Relaxed crystal structures

RbIn2As2 (C2/m), relaxed in r2SCAN+rVV10:
{"group": "C2/m", "cell": {"a": 8.414, "b": 4.448, "c": 8.027, "beta": 91.14}, "sites": [["Rb", "2a", 0, 0, 0], ["In", "4i", 0.3438, 0, 0.6323], ["As", "4i", 0.3328, 0, 0.2872]]}

Rb3In2As2 (Immm), relaxed in r2SCAN+rVV10:
{"group": "Immm", "cell": {"a": 4.313, "b": 5.605, "c": 20.723}, "sites": [["Rb", "2a", 0, 0, 0], ["Rb", "4j", 0.5, 0, 0.1886], ["In", "4i", 0, 0, 0.4336], ["As", "4j", 0.5, 0, 0.3608]]}

RbIn2As2 (P63/mmc), relaxed in r2SCAN+rVV10:
{"group": "P6_3/mmc", "cell": {"a": 4.279, "c": 19.457}, "sites": [["Rb", "2a", 0, 0, 0], ["In", "4f", "2/3", "1/3", 0.1755], ["As", "4f", "1/3", "2/3", 0.1273]]}

RbCdInAs2 (P3m1), no spin, relaxed in r2SCAN+rVV10:
{"group": "P3m1", "cell": {"a": 4.445, "c": 8.436}, "sites": [["Rb", "1a", 0, 0, 0], ["Cd", "1b", "1/3", "2/3", 0.3489], ["In", "1c", "2/3", "1/3", 0.6044], ["As", "1b", "1/3", "2/3", 0.7166], ["As", "1c", "2/3", "1/3", 0.2815]]}
